Relaxed crystal structures

AlMo3O8 (P-1), relaxed in r2SCAN:
{"group": "P-1", "cell": {"a": 5.662, "b": 7.184, "c": 7.341, "alpha": 81.18, "beta": 113.19, "gamma": 113.39}, "sites": [["Al", "2i", 0.2605, 0.0062, 0.0152], ["Mo", "2i", 0.2286, 0.5028, 0.516], ["Mo", "2i", 0.2228, 0.5003, 0.0046], ["Mo", "2i", 0.2356, 0.0182, 0.5008], ["O", "2i", 0.0969, 0.1998, 0.0047], ["O", "2i", 0.1134, 0.7275, 0.5052], ["O", "2i", 0.1095, 0.5048, 0.2258], ["O", "2i", 0.1151, 0.0082, 0.7225], ["O", "2i", 0.3919, 0.499, 0.8025], ["O", "2i", 0.4035, 1.0016, 0.3056], ["O", "2i", 0.3974, 0.3052, 0.4975], ["O", "2i", 0.3944, 0.8004, 0.9994]]}

Mo3O6F2 (P2/m), relaxed in r2SCAN:
{"group": "P2/m", "cell": {"a": 3.947, "b": 3.757, "c": 10.23, "beta": 97.89}, "sites": [["Mo", "1a", 0, 0, 0], ["Mo", "2m", 0.161, 0, 0.4034], ["O", "1b", 0, 0.5, 0], ["O", "1d", 0.5, 0, 0], ["O", "2m", 0.3343, 0, 0.5948], ["O", "2n", 0.1664, 0.5, 0.3921], ["F", "2m", 0.0704, 0, 0.1972]]}

Mo3O6F2 (P2/m), no spin, relaxed in r2SCAN:
{"group": "P2/m", "cell": {"a": 3.942, "b": 3.755, "c": 10.23, "beta": 97.91}, "sites": [["Mo", "1a", 0, 0, 0], ["Mo", "2m", 0.1608, 0, 0.4029], ["O", "1b", 0, 0.5, 0], ["O", "1d", 0.5, 0, 0], ["O", "2m", 0.3344, 0, 0.5947], ["O", "2n", 0.1663, 0.5, 0.3923], ["F", "2m", 0.0707, 0, 0.1979]]}

KMo4O6 (P4/mbm), relaxed in r2SCAN:
{"group": "P4/mbm", "cell": {"a": 9.591, "c": 2.907}, "sites": [["K", "2a", 0, 0, 0], ["Mo", "4g", 0.1403, 0.6403, 0], ["Mo", "4h", 0.6008, 0.1008, 0.5], ["O", "4g", 0.2938, 0.7938, 0], ["O", "8j", 0.0482, 0.7569, 0.5]]}

TaMo3O8 (P1), relaxed in r2SCAN:
{"group": "P1", "cell": {"a": 5.671, "b": 4.881, "c": 5.656, "alpha": 89.85, "beta": 120.83, "gamma": 90.28}, "sites": [["Ta", "1a", 0.235, 0.992, 0.015], ["Mo", "1a", 0.7503, 0.0192, 0.9673], ["Mo", "1a", 0.2191, 0.5138, 0.5018], ["Mo", "1a", 0.773, 0.4995, 0.4787], ["O", "1a", 0.1043, 0.2281, 0.2129], ["O", "1a", 0.8865, 0.7915, 0.7586], ["O", "1a", 0.1092, 0.2868, 0.7191], ["O", "1a", 0.8814, 0.7288, 0.2547], ["O", "1a", 0.3944, 0.7031, 0.2927], ["O", "1a", 0.6001, 0.3098, 0.6884], ["O", "1a", 0.3808, 0.8082, 0.7827], ["O", "1a", 0.6015, 0.2094, 0.1904]]}
